Relaxed structures from a DFT study of gaseous GeCl3(O2CH); name: trichloro(formato)germane

They can include metastable forms and fragments. An ion may have rearranged or come apart. Learned potentials proposed many of the starting structures.

The cation of GeCl3(O2CH) (1 C, 3 Cl, 1 Ge, 1 H and 2 O atoms, charge +1, doublet), relaxed in ωB97X-D3(BJ):
8
pbc="F F F"
Ge 0.834 0.147 -0.906
Cl 0.666 -1.084 -2.55
Cl 1.555 2.057 -1.188
Cl 1.702 -0.831 0.791
O -0.88 0.328 -0.201
C -1.191 -0.071 0.962
O -0.455 -0.63 1.801
H -2.231 0.084 1.291

The anion of GeCl3(O2CH) (1 C, 3 Cl, 1 Ge, 1 H and 2 O atoms, charge -1, doublet), relaxed in ωB97X-D3(BJ):
8
pbc="F F F"
Ge 1.097 -0.143 -0.48
Cl 1.113 -1.004 -2.516
Cl 1.229 2.13 -1.001
Cl 1.458 -2.076 0.779
O -0.768 -0.164 -0.288
C -1.227 0.292 0.849
O -0.571 0.717 1.772
H -2.331 0.247 0.885

The neutral form of GeCl2(O2CH) (1 C, 2 Cl, 1 Ge, 1 H and 2 O atoms, doublet), relaxed in ωB97X-D3(BJ):
7
pbc="F F F"
Ge -1.191 -0.346 -0.196
Cl -2.67 -0.417 1.35
Cl -1.577 1.349 -1.438
O 0.326 0.067 0.769
C 1.408 -0.157 0.036
O 1.371 -0.625 -1.076
H 2.334 0.129 0.554

The cation of GeCl2(O2CH) (1 C, 2 Cl, 1 Ge, 1 H and 2 O atoms, charge +1, singlet), relaxed in ωB97X-D3(BJ):
7
pbc="F F F"
Ge -0.9 0.262 -0.232
Cl -2.455 -0.392 0.922
Cl -1.193 1.452 -1.868
O 0.654 0.709 0.765
C 1.205 -0.35 0.312
O 0.467 -1.035 -0.473
H 2.221 -0.646 0.573

The anion of GeCl2(O2CH) (1 C, 2 Cl, 1 Ge, 1 H and 2 O atoms, charge -1, singlet), relaxed in ωB97X-D3(BJ):
7
pbc="F F F"
Ge 0.943 -0.617 -1.356
Cl 2.349 0.647 -0.05
Cl -0.315 1.139 -2.138
O -1.514 -0.594 1.807
C -0.762 -0.264 0.915
O -0.24 -1.098 0.046
H -0.46 0.787 0.775
